Relaxed structures from a DFT study of Pb on Al's site at the coherent twin boundary on (111) in Al (Fm-3m)

They can include metastable forms, forms that only their symmetry keeps from distorting, and reference structures, such as a clean host or a free molecule. Many lattices were held, and may come from another functional. Learned potentials proposed many of the starting structures, and made any amorphous part.

A periodic cell with the fault and a point defect at one site (191 Al and 1 Pb atoms), relaxed in r2SCAN:
192
Lattice="8.4618 -4.8854 0 0 9.7708 0 0 0 36.9409" pbc="T T T"
Al 5.641 -3.257 2.225
Al 8.459 -3.256 2.215
Al 4.231 -0.817 2.215
Al 7.045 -0.81 2.216
Al 2.821 1.628 2.214
Al 5.644 1.63 2.215
Al 1.408 4.073 2.215
Al 4.233 4.073 2.215
Al 7.058 4.075 2.216
Al 0 6.514 2.225
Al 2.821 6.506 2.216
Al 1.41 8.954 2.215
Al 7.059 -4.066 4.533
Al 5.633 -1.625 4.533
Al 8.441 -1.617 4.504
Al 1.407 0.813 4.505
Al 4.234 0.813 4.505
Al 7.044 0.82 4.533
Al 2.821 3.26 4.505
Al 5.662 3.269 4.504
Al 1.409 5.691 4.533
Al 4.232 5.691 4.533
Al 0.008 8.146 4.533
Al 2.821 8.118 4.504
Al 2.821 -0.063 6.746
Al 1.355 2.474 6.746
Al 4.286 2.474 6.746
Al 7.032 -2.427 6.836
Al 8.439 0.009 6.836
Al 7.071 2.458 6.836
Al 5.664 4.894 6.836
Al 1.414 7.304 6.836
Al 4.227 7.304 6.836
Al 0.019 0.011 6.855
Al 5.622 0.011 6.855
Al 2.821 4.863 6.855
Al 5.641 -3.257 9.192
Al 8.358 -3.239 9.192
Al 4.267 -0.913 9.192
Al 7.039 -0.807 9.192
Pb 2.821 1.628 9.192
Al 5.745 1.647 9.192
Al 7.064 4.078 9.192
Al 1.343 4.152 9.192
Al 4.299 4.152 9.192
Al 0 6.514 9.192
Al 2.821 6.5 9.192
Al 1.375 8.858 9.192
Al 7.032 -2.427 11.548
Al 0.019 0.011 11.528
Al 5.622 0.011 11.528
Al 8.439 0.009 11.548
Al 7.071 2.458 11.548
Al 2.821 4.863 11.528
Al 5.664 4.894 11.548
Al 1.414 7.304 11.548
Al 4.227 7.304 11.548
Al 2.821 -0.063 11.638
Al 1.355 2.474 11.638
Al 4.286 2.474 11.638
Al 7.059 -4.066 13.851
Al 5.633 -1.625 13.851
Al 8.441 -1.617 13.88
Al 1.407 0.813 13.879
Al 4.234 0.813 13.879
Al 7.044 0.82 13.851
Al 2.821 3.26 13.879
Al 5.662 3.269 13.88
Al 1.409 5.691 13.851
Al 4.232 5.691 13.851
Al 0.008 8.146 13.851
Al 2.821 8.118 13.88
Al 5.641 -3.257 16.158
Al 8.459 -3.256 16.168
Al 4.231 -0.817 16.168
Al 7.045 -0.81 16.168
Al 2.821 1.628 16.17
Al 5.644 1.63 16.168
Al 1.408 4.073 16.168
Al 4.233 4.073 16.168
Al 7.058 4.075 16.168
Al 0 6.514 16.158
Al 2.821 6.506 16.168
Al 1.41 8.954 16.168
Al 7.05 -2.442 18.464
Al 0.001 0.001 18.465
Al 2.821 -0.001 18.465
Al 5.64 0.001 18.465
Al 8.461 0.001 18.464
Al 1.41 2.443 18.465
Al 4.232 2.443 18.465
Al 7.053 2.443 18.464
Al 2.821 4.884 18.465
Al 5.642 4.886 18.464
Al 1.41 7.327 18.464
Al 4.231 7.327 18.464
Al 7.051 -4.071 20.76
Al 2.821 -1.629 20.76
Al 5.641 -1.629 20.76
Al 1.411 0.814 20.762
Al 4.231 0.814 20.762
Al 7.052 0.814 20.76
Al 0 3.257 20.76
Al 2.821 3.257 20.762
Al 5.641 3.257 20.76
Al 1.41 5.7 20.76
Al 4.231 5.7 20.76
Al 0 8.142 20.76
Al 5.641 -3.257 23.058
Al 1.411 -0.814 23.058
Al 4.231 -0.814 23.058
Al 7.051 -0.814 23.057
Al 0 1.628 23.058
Al 2.821 1.628 23.06
Al 5.641 1.628 23.058
Al 1.411 4.071 23.058
Al 4.231 4.071 23.058
Al 7.052 4.071 23.057
Al 0 6.514 23.058
Al 2.821 6.514 23.057
Al 4.231 -2.443 25.35
Al 7.052 -2.443 25.35
Al 0 0 25.35
Al 2.821 0 25.35
Al 5.641 0 25.35
Al 1.411 2.443 25.35
Al 4.231 2.443 25.35
Al 7.051 2.443 25.35
Al 0 4.885 25.35
Al 2.821 4.885 25.35
Al 5.641 4.885 25.35
Al 1.411 7.328 25.35
Al 7.052 -4.071 27.662
Al 2.821 -1.628 27.662
Al 5.641 -1.628 27.662
Al 1.41 0.814 27.662
Al 4.231 0.814 27.662
Al 7.051 0.814 27.662
Al 0 3.257 27.662
Al 2.821 3.257 27.662
Al 5.641 3.257 27.662
Al 1.41 5.699 27.662
Al 4.231 5.699 27.662
Al 0 8.143 27.662
Al 4.231 -2.443 29.975
Al 7.052 -2.443 29.975
Al 0 0 29.975
Al 2.821 0 29.974
Al 5.641 0 29.975
Al 1.411 2.443 29.974
Al 4.231 2.443 29.974
Al 7.051 2.443 29.975
Al 0 4.885 29.975
Al 2.821 4.885 29.975
Al 5.641 4.885 29.975
Al 1.411 7.328 29.975
Al 5.641 -3.257 32.267
Al 1.411 -0.814 32.266
Al 4.231 -0.814 32.266
Al 7.051 -0.814 32.267
Al 0 1.628 32.266
Al 2.821 1.628 32.265
Al 5.641 1.628 32.266
Al 1.411 4.071 32.266
Al 4.231 4.071 32.266
Al 7.052 4.071 32.267
Al 0 6.514 32.267
Al 2.821 6.514 32.267
Al 7.051 -4.071 34.564
Al 2.821 -1.629 34.564
Al 5.641 -1.629 34.564
Al 1.411 0.814 34.563
Al 4.231 0.814 34.563
Al 7.052 0.814 34.564
Al 0 3.257 34.564
Al 2.821 3.257 34.563
Al 5.641 3.257 34.564
Al 1.41 5.7 34.564
Al 4.231 5.7 34.564
Al 0 8.142 34.564
Al 7.05 -2.442 36.861
Al 0.001 0.001 36.859
Al 2.821 -0.001 36.859
Al 5.64 0.001 36.859
Al 8.461 0.001 36.861
Al 1.41 2.443 36.859
Al 4.232 2.443 36.859
Al 7.053 2.443 36.861
Al 2.821 4.884 36.859
Al 5.642 4.886 36.861
Al 1.41 7.327 36.861
Al 4.231 7.327 36.861

A periodic cell with the fault and a point defect at one site (191 Al and 1 Pb atoms), relaxed in r2SCAN:
192
Lattice="8.4618 -4.8854 0 0 9.7708 0 0 0 36.9409" pbc="T T T"
Al 5.621 -3.245 2.201
Al 1.413 -0.816 2.202
Al 4.225 -0.809 2.229
Al 7.05 -0.822 2.229
Al 0 1.632 2.202
Al 2.841 1.64 2.201
Al 5.649 1.631 2.229
Al 1.411 4.063 2.229
Al 4.237 4.076 2.229
Al 7.048 4.069 2.202
Al 0 6.491 2.201
Al 2.813 6.517 2.229
Al 6.994 -4.038 4.443
Al 1.468 0.848 4.443
Al 0 8.076 4.443
Al 5.621 -1.62 4.538
Al 4.249 0.828 4.538
Al 7.054 0.792 4.538
Al 2.841 3.266 4.538
Al 1.408 5.677 4.538
Al 4.213 5.713 4.538
Al 2.805 -1.619 4.552
Al 0 3.239 4.552
Al 5.657 3.266 4.552
Al 4.23 -2.442 6.87
Al 6.998 -2.353 6.87
Pb 0 0 6.85
Al 2.924 0.001 6.87
Al 5.641 0 6.867
Al 4.232 2.443 6.87
Al 7.001 2.352 6.87
Al 1.463 2.532 6.87
Al 0 4.885 6.87
Al 2.821 4.885 6.867
Al 5.537 4.887 6.87
Al 1.461 7.238 6.87
Al 5.658 -3.267 9.21
Al 4.247 -0.826 9.222
Al 7.053 -0.794 9.222
Al 2.804 1.619 9.21
Al 5.623 1.62 9.222
Al 1.409 4.091 9.222
Al 4.215 4.06 9.222
Al 0 6.533 9.21
Al 2.839 6.505 9.222
Al 1.458 -0.842 9.308
Al 0 1.683 9.308
Al 7.004 4.044 9.308
Al 4.234 -2.444 11.548
Al 4.228 2.441 11.548
Al 0 4.889 11.548
Al 7.042 -2.434 11.568
Al 0 0 11.566
Al 2.833 0.004 11.568
Al 5.641 0 11.551
Al 7.049 2.43 11.568
Al 1.42 2.452 11.568
Al 2.821 4.885 11.551
Al 5.629 4.89 11.568
Al 1.413 7.315 11.568
Al 7.051 -4.071 13.858
Al 2.822 -1.629 13.854
Al 5.638 -1.628 13.857
Al 1.41 0.814 13.858
Al 4.233 0.816 13.857
Al 7.052 0.811 13.857
Al 0 3.259 13.854
Al 2.824 3.258 13.857
Al 5.64 3.256 13.854
Al 1.409 5.697 13.857
Al 4.229 5.702 13.857
Al 0 8.142 13.858
Al 5.641 -3.257 16.156
Al 1.41 -0.814 16.155
Al 4.231 -0.814 16.156
Al 7.051 -0.815 16.156
Al 0 1.629 16.155
Al 2.821 1.629 16.156
Al 5.642 1.628 16.156
Al 1.411 4.071 16.156
Al 4.231 4.072 16.156
Al 7.051 4.071 16.155
Al 0 6.514 16.156
Al 2.82 6.514 16.156
Al 4.23 -2.442 18.454
Al 7.052 -2.443 18.453
Al 0 0 18.452
Al 2.82 0 18.453
Al 5.641 0 18.453
Al 1.41 2.442 18.453
Al 4.231 2.443 18.454
Al 7.052 2.443 18.453
Al 0 4.885 18.454
Al 2.821 4.885 18.453
Al 5.642 4.886 18.453
Al 1.41 7.328 18.453
Al 7.052 -4.072 20.749
Al 2.82 -1.628 20.749
Al 5.641 -1.629 20.748
Al 1.409 0.814 20.749
Al 4.231 0.814 20.748
Al 7.052 0.814 20.748
Al 0 3.256 20.749
Al 2.82 3.257 20.748
Al 5.642 3.257 20.749
Al 1.41 5.7 20.748
Al 4.231 5.7 20.748
Al 0 8.143 20.749
Al 5.641 -3.257 23.047
Al 1.41 -0.814 23.047
Al 4.231 -0.814 23.047
Al 7.052 -0.814 23.047
Al 0 1.628 23.047
Al 2.82 1.628 23.047
Al 5.641 1.629 23.047
Al 1.41 4.071 23.047
Al 4.231 4.071 23.047
Al 7.052 4.071 23.047
Al 0 6.514 23.047
Al 2.821 6.514 23.047
Al 4.231 -2.443 25.34
Al 7.052 -2.443 25.34
Al 0 0 25.34
Al 2.82 0 25.34
Al 5.641 0 25.34
Al 1.41 2.442 25.34
Al 4.231 2.443 25.34
Al 7.052 2.443 25.34
Al 0 4.885 25.34
Al 2.821 4.885 25.34
Al 5.642 4.885 25.34
Al 1.41 7.329 25.34
Al 7.052 -4.071 27.654
Al 2.821 -1.629 27.654
Al 5.641 -1.629 27.654
Al 1.41 0.814 27.654
Al 4.231 0.814 27.654
Al 7.051 0.814 27.654
Al 0 3.257 27.654
Al 2.82 3.257 27.654
Al 5.641 3.257 27.654
Al 1.41 5.7 27.654
Al 4.231 5.7 27.654
Al 0 8.143 27.654
Al 4.23 -2.442 29.968
Al 7.051 -2.443 29.967
Al 0 0 29.966
Al 2.82 0 29.967
Al 5.641 0 29.968
Al 1.41 2.442 29.967
Al 4.231 2.443 29.968
Al 7.052 2.443 29.967
Al 0 4.885 29.968
Al 2.821 4.885 29.968
Al 5.641 4.886 29.967
Al 1.41 7.328 29.967
Al 5.641 -3.257 32.261
Al 1.41 -0.814 32.259
Al 4.231 -0.814 32.261
Al 7.051 -0.815 32.261
Al 0 1.629 32.259
Al 2.821 1.629 32.261
Al 5.642 1.628 32.261
Al 1.411 4.071 32.261
Al 4.231 4.072 32.261
Al 7.051 4.071 32.259
Al 0 6.513 32.261
Al 2.82 6.514 32.261
Al 7.051 -4.071 34.56
Al 2.82 -1.628 34.559
Al 5.64 -1.628 34.561
Al 1.411 0.815 34.56
Al 4.232 0.815 34.561
Al 7.051 0.813 34.561
Al 0 3.256 34.559
Al 2.822 3.258 34.561
Al 5.642 3.257 34.559
Al 1.41 5.698 34.561
Al 4.23 5.7 34.561
Al 0 8.141 34.56
Al 4.224 -2.439 36.856
Al 7.049 -2.441 36.855
Al 0 0 36.854
Al 2.823 0.001 36.855
Al 5.641 0 36.865
Al 1.413 2.445 36.855
Al 4.238 2.447 36.856
Al 7.051 2.44 36.855
Al 0 4.878 36.856
Al 2.821 4.885 36.865
Al 5.638 4.886 36.855
Al 1.411 7.325 36.855

A periodic cell with the fault and a point defect at one site (191 Al and 1 Pb atoms), relaxed in r2SCAN:
192
Lattice="8.4618 -4.8854 0 0 9.7708 0 0 0 36.9409" pbc="T T T"
Al 8.407 -3.225 2.143
Al 2.876 1.66 2.143
Al 1.41 8.893 2.143
Al 5.624 -3.244 2.232
Al 4.216 -0.806 2.246
Al 7.032 -0.806 2.232
Al 5.658 1.641 2.232
Al 1.41 4.054 2.246
Al 4.25 4.08 2.232
Al 7.067 4.08 2.246
Al 0.002 6.493 2.232
Al 2.818 6.493 2.232
Al 5.641 -1.628 4.567
Al 8.411 -1.539 4.568
Pb 1.41 0.814 4.574
Al 4.334 0.814 4.568
Al 7.051 0.814 4.566
Al 8.41 3.168 4.568
Al 2.871 3.346 4.568
Al 5.641 3.257 4.567
Al 1.41 5.7 4.567
Al 4.231 5.7 4.566
Al 6.949 5.699 4.568
Al 2.872 8.054 4.568
Al 4.253 -2.452 6.897
Al 7.068 -2.452 6.883
Al 5.66 -0.014 6.897
Al 4.214 2.433 6.883
Al 7.03 2.433 6.897
Al 0.002 4.909 6.897
Al 2.818 4.909 6.897
Al 5.622 4.871 6.897
Al 1.41 7.347 6.883
Al 2.879 -0.034 6.995
Al 1.41 2.51 6.995
Al 8.404 4.852 6.995
Al 4.251 -0.826 9.249
Al 7.059 -0.817 9.222
Al 5.635 1.623 9.222
Al 8.46 1.636 9.222
Al 1.41 4.094 9.249
Al 4.224 4.068 9.222
Al 7.032 4.06 9.249
Al 2.822 6.522 9.222
Al 5.647 6.509 9.222
Al 8.46 -3.256 9.252
Al 2.823 1.63 9.252
Al 1.41 8.954 9.252
Al 7.048 -2.44 11.55
Al 2.823 -0.001 11.559
Al 5.645 0.002 11.55
Al 8.459 0.002 11.55
Al 1.41 2.445 11.559
Al 4.235 2.445 11.55
Al 7.051 2.439 11.55
Al 2.824 4.888 11.55
Al 5.638 4.887 11.55
Al 8.459 4.884 11.559
Al 1.41 7.324 11.55
Al 4.231 7.324 11.55
Al 7.051 -4.071 13.847
Al 2.82 -1.629 13.847
Al 5.64 -1.628 13.848
Al 4.231 0.815 13.847
Al 7.051 0.814 13.849
Al -0.001 3.257 13.847
Al 2.821 3.257 13.847
Al 5.642 3.257 13.848
Al 1.41 5.699 13.848
Al 4.231 5.7 13.849
Al 0 8.142 13.847
Al 1.41 0.814 13.851
Al 5.641 -3.257 16.148
Al 1.41 -0.814 16.147
Al 4.23 -0.813 16.147
Al 7.052 -0.815 16.148
Al 0 1.628 16.147
Al 2.821 1.628 16.147
Al 5.641 1.629 16.148
Al 1.41 4.07 16.147
Al 4.231 4.071 16.148
Al 7.053 4.072 16.147
Al 0 6.514 16.148
Al 2.82 6.514 16.148
Al 4.231 -2.443 18.444
Al 7.052 -2.443 18.443
Al 0 0 18.444
Al 2.82 0 18.444
Al 5.641 0 18.444
Al 1.41 2.442 18.444
Al 4.231 2.443 18.443
Al 7.052 2.443 18.444
Al 0 4.885 18.444
Al 2.821 4.885 18.444
Al 5.641 4.885 18.444
Al 1.41 7.328 18.443
Al 7.052 -4.071 20.74
Al 2.82 -1.628 20.74
Al 5.641 -1.628 20.739
Al 1.41 0.814 20.739
Al 4.23 0.814 20.74
Al 7.051 0.814 20.739
Al 0 3.256 20.74
Al 2.82 3.256 20.74
Al 5.641 3.257 20.739
Al 1.41 5.7 20.739
Al 4.231 5.7 20.739
Al 0 8.143 20.74
Al 5.641 -3.256 23.038
Al 1.41 -0.814 23.038
Al 4.23 -0.814 23.038
Al 7.051 -0.814 23.038
Al 0 1.628 23.038
Al 2.821 1.628 23.038
Al 5.642 1.629 23.038
Al 1.41 4.07 23.038
Al 4.231 4.071 23.038
Al 7.053 4.072 23.038
Al 0 6.513 23.038
Al 2.82 6.513 23.038
Al 4.231 -2.443 25.332
Al 7.052 -2.443 25.332
Al 0 0 25.331
Al 2.82 0 25.331
Al 5.641 0 25.332
Al 1.41 2.442 25.331
Al 4.231 2.443 25.332
Al 7.052 2.443 25.332
Al 0 4.885 25.332
Al 2.821 4.885 25.332
Al 5.641 4.885 25.332
Al 1.41 7.328 25.332
Al 7.052 -4.071 27.645
Al 2.82 -1.628 27.645
Al 5.641 -1.628 27.646
Al 1.41 0.814 27.643
Al 4.23 0.814 27.645
Al 7.051 0.814 27.646
Al 0 3.256 27.645
Al 2.82 3.256 27.645
Al 5.642 3.257 27.646
Al 1.41 5.699 27.646
Al 4.231 5.7 27.646
Al 0 8.143 27.645
Al 4.23 -2.443 29.959
Al 7.051 -2.443 29.959
Al 0 0 29.958
Al 2.821 0 29.958
Al 5.641 0 29.959
Al 1.41 2.443 29.958
Al 4.231 2.443 29.959
Al 7.052 2.443 29.959
Al 0 4.885 29.959
Al 2.821 4.885 29.959
Al 5.641 4.886 29.959
Al 1.41 7.328 29.959
Al 5.64 -3.256 32.254
Al 8.46 -3.256 32.254
Al 4.23 -0.814 32.253
Al 7.05 -0.813 32.254
Al 2.822 1.629 32.254
Al 5.643 1.629 32.254
Al 1.41 4.071 32.253
Al 4.232 4.072 32.254
Al 7.052 4.071 32.253
Al 0 6.512 32.254
Al 2.821 6.512 32.254
Al 1.41 8.955 32.254
Al 7.049 -4.07 34.553
Al 5.634 -1.625 34.552
Al 8.46 -1.627 34.553
Al 1.41 0.814 34.552
Al 4.234 0.815 34.553
Al 7.051 0.814 34.562
Al 2.823 3.259 34.553
Al 5.648 3.261 34.552
Al 1.41 5.692 34.552
Al 4.231 5.7 34.562
Al 0 8.14 34.553
Al 2.821 8.14 34.553
Al 7.033 -2.432 36.84
Al 2.823 -0.001 36.84
Al 1.41 2.445 36.84
Al 4.249 2.453 36.84
Al 8.459 4.884 36.84
Al 1.41 7.307 36.84
Al 5.635 0.005 36.866
Al 8.461 -0.008 36.866
Al 7.059 2.446 36.866
Al 2.822 4.878 36.866
Al 5.647 4.89 36.866
Al 4.224 7.331 36.866

A periodic cell with the fault and a point defect at one site (191 Al and 1 Pb atoms), relaxed in r2SCAN:
192
Lattice="8.4618 -4.8854 0 0 9.7708 0 0 0 36.9409" pbc="T T T"
Al 5.641 -3.257 2.261
Al 8.358 -3.257 2.261
Al 4.283 -0.904 2.261
Al 7.052 -0.815 2.261
Pb 2.821 1.628 2.261
Al 5.745 1.628 2.261
Al 7.051 4.071 2.261
Al 1.359 4.161 2.261
Al 4.282 4.161 2.261
Al 0 6.514 2.261
Al 2.821 6.515 2.261
Al 1.358 8.867 2.261
Al 2.821 -1.611 4.583
Al 5.661 -1.637 4.598
Al 7.069 0.801 4.598
Al 0.015 3.248 4.583
Al 5.626 3.248 4.583
Al 8.442 3.249 4.598
Al 1.413 5.721 4.598
Al 4.228 5.721 4.598
Al 7.034 5.686 4.598
Al 1.354 0.782 4.689
Al 4.287 0.782 4.689
Al 2.821 3.322 4.689
Al 4.232 -2.434 6.902
Al 7.058 -2.448 6.902
Al 2.821 -0.003 6.93
Al 5.66 -0.011 6.93
Al 1.408 2.444 6.93
Al 4.233 2.444 6.93
Al 7.045 2.437 6.902
Al 0.008 4.882 6.902
Al 2.821 4.908 6.93
Al 5.633 4.882 6.902
Al 8.442 4.874 6.93
Al 1.409 7.336 6.902
Al 5.641 -3.257 9.225
Al 8.46 -3.259 9.234
Al 4.233 -0.815 9.234
Al 7.058 -0.818 9.234
Al 2.821 1.628 9.238
Al 5.643 1.627 9.234
Al 1.411 4.074 9.234
Al 4.231 4.074 9.234
Al 7.045 4.067 9.234
Al 0 6.514 9.225
Al 2.821 6.521 9.234
Al 1.408 8.956 9.234
Al 4.232 -2.443 11.548
Al 7.051 -2.443 11.548
Al 0 0 11.548
Al 5.642 0 11.548
Al 7.052 2.442 11.548
Al 0 4.886 11.548
Al 2.821 4.886 11.548
Al 5.641 4.886 11.548
Al 1.409 7.328 11.548
Al 2.821 0 11.55
Al 1.41 2.443 11.55
Al 4.231 2.443 11.55
Al 7.051 -4.072 13.844
Al 2.821 -1.628 13.843
Al 5.642 -1.628 13.844
Al 1.41 0.814 13.843
Al 4.231 0.814 13.843
Al 7.052 0.814 13.844
Al 0 3.257 13.843
Al 2.821 3.257 13.843
Al 5.641 3.257 13.843
Al 1.41 5.7 13.844
Al 4.231 5.7 13.844
Al 0 8.142 13.844
Al 5.641 -3.257 16.14
Al 1.411 -0.814 16.141
Al 4.23 -0.814 16.141
Al 7.052 -0.814 16.141
Al 0.001 1.629 16.141
Al 2.821 1.628 16.142
Al 5.641 1.629 16.141
Al 1.41 4.071 16.141
Al 4.231 4.071 16.141
Al 7.051 4.071 16.141
Al 0 6.514 16.14
Al 2.821 6.514 16.141
Al 4.231 -2.443 18.436
Al 7.052 -2.443 18.436
Al 0.001 0 18.436
Al 2.821 0.001 18.437
Al 5.641 0 18.436
Al 1.411 2.442 18.437
Al 4.23 2.442 18.437
Al 7.051 2.443 18.436
Al 0 4.885 18.436
Al 2.821 4.885 18.436
Al 5.641 4.885 18.436
Al 1.41 7.328 18.436
Al 7.051 -4.071 20.731
Al 2.821 -1.628 20.732
Al 5.641 -1.628 20.731
Al 1.411 0.814 20.732
Al 4.231 0.814 20.732
Al 7.052 0.814 20.731
Al 0 3.257 20.732
Al 2.821 3.257 20.732
Al 5.641 3.257 20.732
Al 1.41 5.7 20.731
Al 4.231 5.7 20.731
Al 0 8.142 20.731
Al 5.641 -3.257 23.029
Al 1.411 -0.814 23.029
Al 4.231 -0.814 23.029
Al 7.051 -0.814 23.03
Al 0.001 1.628 23.029
Al 2.821 1.628 23.029
Al 5.641 1.628 23.029
Al 1.411 4.071 23.029
Al 4.231 4.071 23.029
Al 7.052 4.071 23.03
Al 0 6.514 23.029
Al 2.821 6.514 23.03
Al 4.231 -2.443 25.322
Al 7.051 -2.443 25.322
Al 0 0 25.323
Al 2.821 0.001 25.322
Al 5.641 0 25.323
Al 1.411 2.442 25.322
Al 4.23 2.442 25.322
Al 7.052 2.443 25.322
Al 0 4.886 25.322
Al 2.821 4.885 25.323
Al 5.641 4.886 25.322
Al 1.41 7.328 25.322
Al 7.052 -4.071 27.635
Al 2.821 -1.628 27.636
Al 5.641 -1.628 27.635
Al 1.41 0.814 27.634
Al 4.231 0.814 27.634
Al 7.051 0.815 27.635
Al 0 3.257 27.636
Al 2.821 3.257 27.634
Al 5.641 3.257 27.636
Al 1.41 5.699 27.635
Al 4.231 5.699 27.635
Al 0 8.142 27.635
Al 0.001 0 29.949
Al 2.821 -0.001 29.949
Al 5.641 0 29.949
Al 1.41 2.443 29.949
Al 4.231 2.443 29.949
Al 2.821 4.885 29.949
Al 7.05 -2.442 29.95
Al 8.461 0.001 29.95
Al 7.053 2.443 29.95
Al 5.642 4.886 29.95
Al 1.41 7.327 29.95
Al 4.231 7.327 29.95
Al 8.46 -3.256 32.243
Al 4.231 -0.817 32.243
Al 7.045 -0.81 32.243
Al 2.821 1.628 32.242
Al 5.643 1.629 32.243
Al 1.408 4.073 32.243
Al 4.233 4.073 32.243
Al 7.058 4.075 32.243
Al 2.821 6.506 32.243
Al 1.41 8.954 32.243
Al 5.641 -3.257 32.252
Al 0 6.514 32.252
Al 8.443 -1.617 34.534
Al 1.408 0.813 34.533
Al 4.234 0.813 34.533
Al 2.821 3.26 34.533
Al 5.66 3.268 34.534
Al 2.821 8.12 34.534
Al 7.058 -4.066 34.56
Al 5.634 -1.625 34.56
Al 7.045 0.819 34.56
Al 1.409 5.692 34.56
Al 4.232 5.692 34.56
Al 0.008 8.146 34.56
Al 2.821 -0.063 36.775
Al 1.356 2.474 36.775
Al 4.285 2.474 36.775
Al 7.034 -2.43 36.867
Al 0.015 0.009 36.881
Al 5.626 0.009 36.881
Al 8.442 0.009 36.867
Al 7.069 2.455 36.867
Al 2.821 4.868 36.881
Al 5.661 4.894 36.867
Al 1.413 7.307 36.867
Al 4.229 7.307 36.867

A periodic cell with the fault and a point defect at one site (191 Al and 1 Pb atoms), relaxed in r2SCAN:
192
Lattice="8.4618 -4.8854 0 0 9.7708 0 0 0 36.9409" pbc="T T T"
Al 5.656 -3.266 2.278
Al 4.249 -0.827 2.291
Al 7.054 -0.792 2.291
Al 2.805 1.62 2.278
Al 5.621 1.62 2.291
Al 1.408 4.093 2.291
Al 4.213 4.058 2.291
Al 0 6.531 2.278
Al 2.841 6.505 2.291
Al 1.466 -0.846 2.384
Al 0 1.692 2.384
Al 6.996 4.039 2.384
Al 7.049 -4.07 4.629
Al 2.839 -1.639 4.628
Al 5.648 -1.631 4.602
Al 1.413 0.816 4.629
Al 4.225 0.81 4.602
Al 7.051 0.822 4.602
Al 5.622 3.246 4.628
Al 0 3.279 4.628
Al 2.814 3.254 4.602
Al 1.411 5.707 4.602
Al 4.237 5.695 4.602
Al 0 8.139 4.629
Al 4.238 -2.447 6.914
Al 7.051 -2.44 6.914
Al 0 0 6.915
Al 2.823 -0.001 6.914
Al 5.641 0 6.905
Al 1.411 2.446 6.914
Al 4.224 2.439 6.914
Al 7.049 2.441 6.914
Al 0 4.893 6.914
Al 2.821 4.885 6.905
Al 5.638 4.884 6.914
Al 1.413 7.326 6.914
Al 5.642 -3.257 9.228
Al 1.411 -0.815 9.228
Al 4.232 -0.815 9.227
Al 7.051 -0.813 9.227
Al 0 1.629 9.228
Al 2.82 1.628 9.228
Al 5.64 1.628 9.227
Al 1.411 4.073 9.227
Al 4.23 4.071 9.227
Al 7.051 4.071 9.228
Al 0 6.515 9.228
Al 2.822 6.513 9.227
Al 4.231 -2.443 11.542
Al 7.052 -2.443 11.542
Al 0 0 11.54
Al 2.82 0 11.542
Al 5.641 0 11.541
Al 1.41 2.442 11.542
Al 4.231 2.443 11.542
Al 7.052 2.443 11.542
Al 0 4.886 11.542
Al 2.821 4.885 11.541
Al 5.642 4.885 11.542
Al 1.41 7.329 11.542
Al 7.052 -4.072 13.834
Al 2.82 -1.628 13.834
Al 5.641 -1.629 13.834
Al 1.409 0.814 13.834
Al 4.231 0.814 13.834
Al 7.052 0.814 13.834
Al 0 3.256 13.834
Al 2.821 3.257 13.834
Al 5.642 3.257 13.834
Al 1.41 5.7 13.834
Al 4.231 5.7 13.834
Al 0 8.143 13.834
Al 5.641 -3.257 16.132
Al 1.41 -0.814 16.132
Al 4.231 -0.814 16.132
Al 7.052 -0.814 16.132
Al 0 1.628 16.132
Al 2.82 1.628 16.132
Al 5.641 1.629 16.132
Al 1.41 4.071 16.132
Al 4.231 4.071 16.132
Al 7.052 4.071 16.132
Al 0 6.514 16.132
Al 2.82 6.514 16.132
Al 4.231 -2.443 18.427
Al 7.052 -2.444 18.427
Al 0 0 18.427
Al 2.82 0 18.427
Al 5.641 0 18.427
Al 1.41 2.442 18.427
Al 4.231 2.443 18.427
Al 7.052 2.444 18.427
Al 0 4.885 18.427
Al 2.821 4.885 18.427
Al 5.642 4.885 18.427
Al 1.41 7.329 18.427
Al 7.052 -4.071 20.722
Al 2.82 -1.628 20.722
Al 5.641 -1.629 20.722
Al 1.41 0.814 20.722
Al 4.231 0.814 20.722
Al 7.052 0.814 20.722
Al 0 3.257 20.722
Al 2.82 3.257 20.722
Al 5.641 3.257 20.722
Al 1.41 5.7 20.722
Al 4.231 5.7 20.722
Al 0 8.143 20.722
Al 5.642 -3.257 23.02
Al 1.409 -0.814 23.02
Al 4.231 -0.814 23.02
Al 7.052 -0.814 23.02
Al 0 1.627 23.02
Al 2.82 1.628 23.02
Al 5.641 1.629 23.02
Al 1.41 4.071 23.02
Al 4.231 4.071 23.02
Al 7.052 4.072 23.02
Al 0 6.514 23.02
Al 2.821 6.514 23.02
Al 4.231 -2.443 25.312
Al 7.052 -2.443 25.312
Al 0 0 25.314
Al 2.82 0 25.312
Al 5.641 0 25.313
Al 1.41 2.442 25.312
Al 4.231 2.443 25.312
Al 7.052 2.443 25.312
Al 0 4.885 25.312
Al 2.821 4.885 25.313
Al 5.642 4.886 25.312
Al 1.41 7.328 25.312
Al 7.051 -4.071 27.626
Al 2.82 -1.628 27.626
Al 5.64 -1.628 27.627
Al 1.411 0.815 27.626
Al 4.232 0.815 27.627
Al 7.051 0.813 27.627
Al 0 3.256 27.626
Al 2.822 3.258 27.627
Al 5.642 3.257 27.626
Al 1.411 5.698 27.627
Al 4.23 5.7 27.627
Al 0 8.141 27.626
Al 4.224 -2.439 29.94
Al 7.049 -2.441 29.94
Al 0 0 29.939
Al 2.823 0.001 29.94
Al 5.641 0 29.949
Al 1.413 2.445 29.94
Al 4.238 2.447 29.94
Al 7.051 2.44 29.94
Al 0 4.878 29.94
Al 2.821 4.885 29.949
Al 5.638 4.887 29.94
Al 1.411 7.325 29.94
Al 5.622 -3.246 32.226
Al 1.413 -0.816 32.225
Al 0 1.632 32.225
Al 2.839 1.639 32.226
Al 7.049 4.07 32.225
Al 0 6.492 32.226
Al 4.225 -0.81 32.252
Al 7.051 -0.822 32.252
Al 5.648 1.631 32.252
Al 1.411 4.064 32.252
Al 4.237 4.076 32.252
Al 2.814 6.517 32.252
Al 6.996 -4.039 34.47
Al 1.466 0.846 34.47
Al 0 8.078 34.47
Al 2.805 -1.62 34.576
Al 5.621 -1.62 34.562
Al 4.249 0.827 34.562
Al 7.054 0.792 34.562
Al 0 3.239 34.576
Al 2.841 3.266 34.562
Al 5.656 3.266 34.576
Al 1.408 5.678 34.562
Al 4.213 5.713 34.562
Al 4.231 -2.443 36.897
Al 7 -2.353 36.897
Pb 0 0 36.897
Al 2.924 0 36.897
Al 5.641 0 36.897
Al 4.231 2.443 36.897
Al 7 2.353 36.897
Al 1.462 2.532 36.897
Al 0 4.885 36.897
Al 2.821 4.885 36.897
Al 5.538 4.885 36.897
Al 1.462 7.239 36.897
